Relaxed structures: P-6m2 NbN(10-10) on Cc Cu2SiS3(010)

9 cells of NbN(10-10) on 2 of Cu2SiS3(010), with [1-216] along [100]; the film is strained by +1.5% and −3.4% in the plane and +0.6% along its normal. The learned potential PET-MAD placed the film on the substrate, for up to three pairs of terminations. DFT then relaxed up to 6 Å on each side of the interface, with the rest of the substrate held and the rest of the film rigid, and the same atoms of each slab alone.

The interface (32 Cu, 45 N, 45 Nb, 48 S and 16 Si atoms), relaxed in r2SCAN+rVV10:
186
Lattice="-1.9758 5.9656 0 -10.557 -5.9656 0 0 0 48" pbc="T T F"
S -10.429 -3.639 7.281
S -6.138 2.326 7.281
S -8.464 -0.773 7.414
S -2.197 -0.773 7.414
Si -8.803 -2.683 8.128
Si -4.512 3.282 8.128
Cu -6.661 0.334 8.16
Cu -0.395 0.334 8.16
S -7.364 -3.644 9.298
Cu -11.344 -2.998 9.263
S -3.074 2.322 9.298
Cu -7.054 2.967 9.263
Cu -9.337 -0.008 9.389
Cu -3.071 -0.008 9.389
S -11.531 -0.695 9.565
S -5.265 -0.695 9.565
Cu -8.393 -2.972 11.204
Cu -4.102 2.993 11.204
Si -10.46 -5.835 11.255
S -10.549 -3.738 11.291
Si -6.169 0.13 11.255
S -6.259 2.228 11.291
S -8.264 -0.656 11.361
S -1.998 -0.656 11.361
S -11.401 -0.666 13.049
S -5.134 -0.666 13.049
S -7.426 -3.732 13.143
Si -9.314 0.141 13.148
Si -3.048 0.141 13.148
S -3.135 2.234 13.143
Cu -11.544 -2.976 13.179
Cu -5.277 -2.976 13.179
S -8.426 -0.691 14.853
S -2.16 -0.691 14.853
Cu -6.279 0.014 14.92
Cu -0.013 0.014 14.92
Cu -8.425 -2.968 15.034
Cu -4.134 2.997 15.034
S -10.571 -3.674 15.101
S -6.281 2.292 15.101
Si -11.46 -2.842 16.807
Si -5.193 -2.842 16.807
S -11.547 -0.749 16.812
S -5.28 -0.749 16.812
Cu -9.399 0.007 16.775
Cu -3.132 0.007 16.775
S -7.28 -3.649 16.905
S -2.989 2.317 16.905
S -10.413 -3.649 18.583
S -6.122 2.317 18.583
Cu -10.556 -5.959 18.712
Si -8.326 -2.842 18.681
S -8.414 -0.749 18.676
S -2.147 -0.749 18.676
Cu -6.265 0.007 18.712
Si -4.036 3.124 18.681
S -7.438 -3.674 20.387
S -3.147 2.292 20.387
Cu -5.291 -2.968 20.453
Cu -1.001 2.997 20.453
S -11.559 -0.691 20.634
S -5.293 -0.691 20.634
Cu -9.412 0.014 20.568
Cu -3.146 0.014 20.568
Si -10.472 -5.825 22.34
S -10.559 -3.732 22.345
Cu -8.411 -2.976 22.309
Si -6.181 0.141 22.34
S -6.268 2.234 22.345
Cu -4.12 2.99 22.309
S -8.268 -0.666 22.438
S -2.001 -0.666 22.438
S -7.358 -3.714 24.148
S -5.085 -0.788 24.055
S -11.43 -0.585 24.114
Si -3.066 0.099 24.235
Si -9.309 0.164 24.204
Cu -1.024 3.025 24.201
S -3.163 2.203 24.257
Cu -7.127 2.806 24.403
Cu -0.18 0.53 25.727
Cu -8.553 -2.937 25.871
S -8.407 -0.7 25.891
S -2.064 -0.709 25.905
Cu -6.221 -0.24 25.932
S -10.731 -3.208 26.295
S -6.101 1.971 26.26
Cu -4.06 2.916 26.272
S -7.439 -3.704 27.646
S -11.629 -0.089 27.562
S -5.223 -1.24 27.674
Cu -9.317 -0.014 27.823
Si -7.387 2.651 27.811
Si -11.608 -2.12 27.913
Cu -2.956 -1.224 27.884
S -2.67 2.318 27.996
N -7.163 2.266 29.546
N -11.46 -1.88 29.666
N -3.058 2.265 29.718
N -3.059 -1.696 29.766
N -9.32 0.191 29.771
N -9.464 -3.734 29.854
N -7.326 -1.687 29.891
N -5.163 0.339 29.893
N -1.024 0.253 29.874
Nb -7.381 -3.717 30.365
Nb -5.242 -1.671 30.391
Nb -11.446 0.247 30.356
Nb -7.269 0.243 30.435
Nb -9.354 -1.753 30.465
Nb -3.093 0.245 30.486
Nb -0.914 2.171 30.526
Nb -5.146 2.252 30.467
Nb -3.029 4.268 30.488
N -10.416 -0.75 32.142
N -8.287 1.262 32.125
N -6.18 3.252 32.132
N -10.473 -4.726 32.209
N -8.354 -2.738 32.183
N -6.234 -0.731 32.184
N -2.057 -0.741 32.201
N -4.103 1.266 32.187
N -1.977 3.235 32.166
Nb -8.392 -4.723 33.018
Nb -10.44 -2.729 33.048
Nb -6.274 -2.723 33.015
Nb -8.32 -0.733 33.031
Nb -4.153 -0.734 33.035
Nb -6.197 1.263 33.03
Nb -4.069 3.244 33.041
Nb -1.933 5.224 33.034
Nb -2.013 1.25 33.055
N -9.421 -3.72 34.742
N -11.472 -1.731 34.742
N -7.295 -1.731 34.742
N -3.117 -1.731 34.742
N -9.346 0.257 34.742
N -5.168 0.258 34.742
N -0.99 0.257 34.742
N -7.219 2.246 34.742
N -3.042 2.246 34.742
Nb -7.335 -3.721 35.607
Nb -9.386 -1.732 35.607
Nb -5.208 -1.732 35.607
Nb -11.437 0.256 35.607
Nb -7.26 0.256 35.607
Nb -3.082 0.256 35.607
Nb -5.133 2.245 35.607
Nb -0.956 2.245 35.607
Nb -3.007 4.233 35.607
N -10.487 -4.714 37.315
N -8.361 -2.726 37.315
N -10.412 -0.737 37.315
N -6.234 -0.737 37.315
N -2.057 -0.737 37.315
N -8.285 1.251 37.315
N -4.108 1.251 37.315
N -6.159 3.24 37.315
N -1.981 3.24 37.315
Nb -8.397 -4.716 38.185
Nb -10.448 -2.727 38.185
Nb -6.27 -2.727 38.185
Nb -8.322 -0.739 38.185
Nb -4.144 -0.739 38.185
Nb -6.195 1.25 38.185
Nb -2.017 1.25 38.185
Nb -4.069 3.238 38.185
Nb -1.942 5.227 38.185
N -9.421 -3.721 39.866
N -11.472 -1.732 39.866
N -7.294 -1.732 39.866
N -3.117 -1.732 39.866
N -9.345 0.256 39.866
N -5.168 0.256 39.866
N -0.99 0.256 39.866
N -7.219 2.245 39.866
N -3.041 2.245 39.866
Nb -7.332 -3.718 40.739
Nb -9.383 -1.73 40.739
Nb -5.206 -1.73 40.739
Nb -11.434 0.259 40.739
Nb -7.257 0.259 40.739
Nb -3.079 0.259 40.739
Nb -5.13 2.247 40.739
Nb -0.953 2.247 40.739
Nb -3.004 4.236 40.739

The strained slab of P-6m2 NbN(10-10) alone (45 N and 45 Nb atoms), relaxed in r2SCAN+rVV10:
90
Lattice="-1.9758 5.9656 0 -10.557 -5.9656 0 0 0 24" pbc="T T F"
N -9.421 -3.717 6.519
N -11.473 -1.729 6.52
N -7.295 -1.729 6.519
N -3.118 -1.729 6.519
N -9.346 0.26 6.519
N -5.169 0.26 6.519
N -0.991 0.26 6.519
N -7.22 2.248 6.519
N -3.042 2.248 6.519
Nb -7.333 -3.716 7.141
Nb -9.384 -1.728 7.141
Nb -5.207 -1.728 7.141
Nb -11.435 0.261 7.141
Nb -7.258 0.261 7.141
Nb -3.08 0.261 7.141
Nb -5.131 2.249 7.141
Nb -0.954 2.249 7.141
Nb -3.005 4.238 7.141
N -10.484 -4.711 8.9
N -8.358 -2.722 8.9
N -10.409 -0.734 8.9
N -6.231 -0.734 8.9
N -2.054 -0.734 8.9
N -8.282 1.255 8.9
N -4.105 1.255 8.9
N -6.156 3.243 8.9
N -1.978 3.243 8.9
Nb -8.396 -4.711 9.762
Nb -10.447 -2.722 9.762
Nb -6.269 -2.723 9.762
Nb -8.32 -0.734 9.762
Nb -4.143 -0.734 9.762
Nb -6.194 1.255 9.762
Nb -2.016 1.255 9.762
Nb -4.067 3.243 9.762
Nb -1.941 5.232 9.762
N -9.42 -3.716 11.48
N -11.471 -1.727 11.48
N -7.293 -1.727 11.48
N -3.116 -1.727 11.48
N -9.345 0.261 11.48
N -5.167 0.261 11.48
N -0.989 0.261 11.48
N -7.218 2.25 11.48
N -3.04 2.25 11.48
Nb -7.334 -3.717 12.345
Nb -9.385 -1.729 12.345
Nb -5.207 -1.729 12.345
Nb -11.436 0.26 12.345
Nb -7.259 0.26 12.345
Nb -3.081 0.26 12.345
Nb -5.132 2.248 12.345
Nb -0.954 2.248 12.345
Nb -3.006 4.237 12.345
N -10.486 -4.71 14.053
N -8.36 -2.722 14.053
N -10.411 -0.733 14.053
N -6.233 -0.733 14.053
N -2.055 -0.733 14.053
N -8.284 1.255 14.053
N -4.107 1.255 14.053
N -6.158 3.244 14.053
N -1.98 3.244 14.053
Nb -8.396 -4.712 14.923
Nb -10.447 -2.724 14.923
Nb -6.269 -2.724 14.923
Nb -8.32 -0.735 14.923
Nb -4.143 -0.735 14.923
Nb -6.194 1.253 14.923
Nb -2.016 1.253 14.923
Nb -4.067 3.242 14.923
Nb -1.941 5.231 14.923
N -9.42 -3.717 16.603
N -11.471 -1.728 16.603
N -7.293 -1.728 16.603
N -3.116 -1.728 16.603
N -9.344 0.26 16.603
N -5.167 0.26 16.603
N -0.989 0.26 16.603
N -7.218 2.249 16.603
N -3.04 2.249 16.603
Nb -7.331 -3.715 17.477
Nb -9.382 -1.726 17.477
Nb -5.205 -1.726 17.477
Nb -11.433 0.263 17.477
Nb -7.256 0.262 17.477
Nb -3.078 0.263 17.477
Nb -5.129 2.251 17.477
Nb -0.952 2.251 17.477
Nb -3.003 4.24 17.477
